Relaxed structures: TiPtAu

Films of TiPtAu were cut with (001), (100), (110) or (101) faces. Each has the bulk's composition, and bare surfaces. Indices refer to the conventional cell of the ordered crystal (P4/nmm). The in-plane lattice was held at the bulk's, and all atoms relaxed.

TiPtAu (P4/nmm), relaxed in PBEsol:
{"group": "P4/nmm", "origin": 2, "cell": {"a": 3.35, "c": 8.472}, "sites": [["Au", "2c", 0.25, 0.25, 0.4119], ["Pt", "2c", 0.25, 0.25, 0.0903], ["Ti", "2c", 0.25, 0.25, 0.7662]]}

TiPtAu (P4/nmm), relaxed in r2SCAN+rVV10:
{"group": "P4/nmm", "origin": 2, "cell": {"a": 3.358, "c": 8.507}, "sites": [["Au", "2c", 0.25, 0.25, 0.412], ["Pt", "2c", 0.25, 0.25, 0.0909], ["Ti", "2c", 0.25, 0.25, 0.7668]]}

The (001) surface of TiPtAu (P4/nmm), 8.5 Å film, relaxed in r2SCAN:
6
Lattice="3.3721 0 0 0 3.3721 0 0 0 19.9764" pbc="T T F"
Au 1.686 0 6.43
Ti 0 1.686 8.007
Pt 1.686 0 9.222
Pt 0 1.686 10.755
Ti 1.686 0 11.969
Au 0 1.686 13.546

The (001) surface of TiPtAu (P4/nmm), 8.5 Å film, relaxed in PBEsol:
6
Lattice="3.3503 0 0 0 3.3503 0 0 0 19.9764" pbc="T T F"
Au 1.675 0 6.474
Ti 0 1.675 8.009
Pt 1.675 0 9.24
Pt 0 1.675 10.737
Ti 1.675 0 11.968
Au 0 1.675 13.503

The (001) surface of TiPtAu (P4/nmm), 8.5 Å film, relaxed in r2SCAN+rVV10:
6
Lattice="3.3582 0 0 0 3.3582 0 0 0 19.9764" pbc="T T F"
Au 1.679 0 6.439
Ti 0 1.679 8.007
Pt 1.679 0 9.225
Pt 0 1.679 10.751
Ti 1.679 0 11.97
Au 0 1.679 13.538

The (100) surface of TiPtAu (P4/nmm), 10.1 Å film, relaxed in r2SCAN:
18
Lattice="3.3721 0 0 0 8.5376 0 0 0 21.3778" pbc="T T F"
Au 0 3.436 6.429
Pt 0 0.731 6.598
Ti 0 6.645 6.719
Au 1.686 4.985 8.046
Ti 1.686 1.996 8.06
Pt 1.686 7.749 8.184
Au 0 3.552 9.822
Pt 0 0.814 9.895
Ti 0 6.511 9.904
Ti 1.686 2.027 11.474
Pt 1.686 7.724 11.483
Au 1.686 4.986 11.555
Pt 0 0.789 13.194
Au 0 3.553 13.332
Ti 0 6.542 13.318
Ti 1.686 1.893 14.659
Pt 1.686 7.807 14.78
Au 1.686 5.102 14.948

The (100) surface of TiPtAu (P4/nmm), 10.1 Å film, relaxed in PBEsol:
18
Lattice="3.3503 0 0 0 8.4717 0 0 0 21.3778" pbc="T T F"
Au 0 3.437 6.47
Pt 0 0.738 6.63
Ti 0 6.578 6.722
Ti 1.675 2 8.088
Au 1.675 4.953 8.094
Pt 1.675 7.694 8.18
Au 0 3.515 9.837
Pt 0 0.79 9.89
Ti 0 6.461 9.901
Ti 1.675 2.01 11.477
Au 1.675 4.957 11.541
Pt 1.675 7.681 11.488
Pt 0 0.778 13.197
Au 0 3.519 13.284
Ti 0 6.471 13.29
Ti 1.675 1.894 14.656
Pt 1.675 7.734 14.748
Au 1.675 5.035 14.907

The (100) surface of TiPtAu (P4/nmm), 10.1 Å film, relaxed in r2SCAN+rVV10:
18
Lattice="3.3582 0 0 0 8.5064 0 0 0 21.3778" pbc="T T F"
Au 0 3.441 6.444
Pt 0 0.736 6.604
Ti 0 6.616 6.714
Ti 1.679 1.997 8.07
Au 1.679 4.97 8.072
Pt 1.679 7.723 8.185
Au 0 3.535 9.829
Pt 0 0.805 9.892
Ti 0 6.487 9.902
Ti 1.679 2.019 11.476
Au 1.679 4.971 11.549
Pt 1.679 7.702 11.486
Pt 0 0.783 13.193
Au 0 3.536 13.306
Ti 0 6.51 13.308
Ti 1.679 1.89 14.664
Pt 1.679 7.77 14.774
Au 1.679 5.066 14.933

The (110) surface of TiPtAu (P4/nmm), 9.5 Å film, relaxed in r2SCAN:
24
Lattice="8.5376 0 0 0 4.7689 0 0 0 20.1088" pbc="T T F"
Au 5.018 1.192 6.419
Au 3.52 3.577 6.419
Ti 1.967 1.192 6.548
Ti 6.571 3.577 6.548
Pt 7.757 1.192 6.597
Pt 0.78 3.577 6.597
Ti 6.526 1.192 8.822
Ti 2.012 3.577 8.822
Pt 0.823 1.192 8.909
Au 3.534 1.192 8.852
Au 5.004 3.577 8.852
Pt 7.715 3.577 8.909
Pt 7.715 1.192 11.2
Pt 0.823 3.577 11.2
Ti 2.012 1.192 11.286
Au 5.004 1.192 11.257
Au 3.534 3.577 11.257
Ti 6.526 3.577 11.286
Pt 0.78 1.192 13.512
Pt 7.757 3.577 13.512
Ti 6.571 1.192 13.56
Ti 1.967 3.577 13.56
Au 3.52 1.192 13.69
Au 5.018 3.577 13.69

The (110) surface of TiPtAu (P4/nmm), 9.5 Å film, relaxed in PBEsol:
24
Lattice="8.4717 0 0 0 4.738 0 0 0 20.1088" pbc="T T F"
Au 4.981 1.185 6.465
Au 3.491 3.554 6.465
Ti 1.962 1.185 6.559
Pt 7.704 1.185 6.613
Pt 0.768 3.554 6.613
Ti 6.51 3.554 6.559
Ti 6.469 1.185 8.833
Ti 2.003 3.554 8.833
Pt 0.806 1.185 8.91
Au 3.501 1.185 8.865
Au 4.971 3.554 8.865
Pt 7.666 3.554 8.91
Au 4.971 1.185 11.244
Pt 7.666 1.185 11.199
Pt 0.806 3.554 11.199
Au 3.501 3.554 11.244
Ti 2.003 1.185 11.276
Ti 6.469 3.554 11.276
Pt 0.768 1.185 13.495
Pt 7.704 3.554 13.495
Au 3.491 1.185 13.644
Ti 6.51 1.185 13.55
Ti 1.962 3.554 13.55
Au 4.981 3.554 13.644

The (110) surface of TiPtAu (P4/nmm), 9.5 Å film, relaxed in r2SCAN+rVV10:
24
Lattice="8.5064 0 0 0 4.7492 0 0 0 20.1088" pbc="T T F"
Au 4.998 1.187 6.439
Au 3.508 3.562 6.439
Ti 1.966 1.187 6.55
Ti 6.54 3.562 6.55
Pt 7.73 1.187 6.608
Pt 0.776 3.562 6.608
Ti 6.498 1.187 8.829
Ti 2.008 3.562 8.829
Pt 0.817 1.187 8.911
Au 3.52 1.187 8.859
Au 4.986 3.562 8.859
Pt 7.69 3.562 8.911
Pt 7.69 1.187 11.198
Pt 0.817 3.562 11.198
Ti 2.008 1.187 11.28
Au 4.986 1.187 11.25
Au 3.52 3.562 11.25
Ti 6.498 3.562 11.28
Pt 0.776 1.187 13.501
Pt 7.73 3.562 13.501
Ti 6.54 1.187 13.559
Ti 1.966 3.562 13.559
Au 3.508 1.187 13.669
Au 4.998 3.562 13.669

The (101) surface of TiPtAu (P4/nmm), 9.3 Å film, relaxed in r2SCAN:
18
Lattice="9.1795 0 0 0 3.3721 0 0 0 21.3524" pbc="T T F"
Au 2.728 1.686 6.353
Pt 7.869 0 6.632
Ti 1.167 0 7.617
Ti 6.251 1.686 7.654
Au 4.078 0 8.269
Pt 8.681 1.686 8.771
Au 2.124 1.686 9.604
Pt 6.501 0 9.668
Ti 4.757 1.686 10.616
Ti 0.073 0 10.737
Au 2.706 0 11.749
Pt 7.507 1.686 11.684
Pt 5.328 0 12.582
Au 0.751 1.686 13.084
Ti 7.758 0 13.698
Ti 3.663 1.686 13.736
Pt 6.14 1.686 14.72
Au 2.102 0 14.999

The (101) surface of TiPtAu (P4/nmm), 9.3 Å film, relaxed in PBEsol:
18
Lattice="9.1102 0 0 0 3.3503 0 0 0 21.3524" pbc="T T F"
Au 2.804 1.675 6.428
Pt 7.823 0 6.661
Ti 1.171 0 7.631
Ti 6.186 1.675 7.659
Au 4.046 0 8.337
Pt 8.612 1.675 8.765
Au 2.096 1.675 9.614
Pt 6.476 0 9.663
Ti 4.723 1.675 10.622
Ti 0.07 0 10.731
Au 2.697 0 11.739
Pt 7.427 1.675 11.69
Pt 5.291 0 12.587
Au 0.747 1.675 13.016
Ti 7.717 0 13.694
Ti 3.622 1.675 13.721
Pt 6.08 1.675 14.692
Au 1.988 0 14.924

The (101) surface of TiPtAu (P4/nmm), 9.3 Å film, relaxed in r2SCAN+rVV10:
18
Lattice="9.1453 0 0 0 3.3582 0 0 0 21.3524" pbc="T T F"
Au 2.755 1.679 6.382
Pt 7.841 0 6.637
Ti 1.167 0 7.618
Ti 6.216 1.679 7.654
Au 4.059 0 8.3
Pt 8.645 1.679 8.769
Au 2.109 1.679 9.61
Pt 6.485 0 9.668
Ti 4.74 1.679 10.619
Ti 0.072 0 10.733
Au 2.702 0 11.743
Pt 7.472 1.679 11.685
Pt 5.312 0 12.584
Au 0.752 1.679 13.052
Ti 7.741 0 13.698
Ti 3.644 1.679 13.735
Pt 6.116 1.679 14.715
Au 2.056 0 14.971
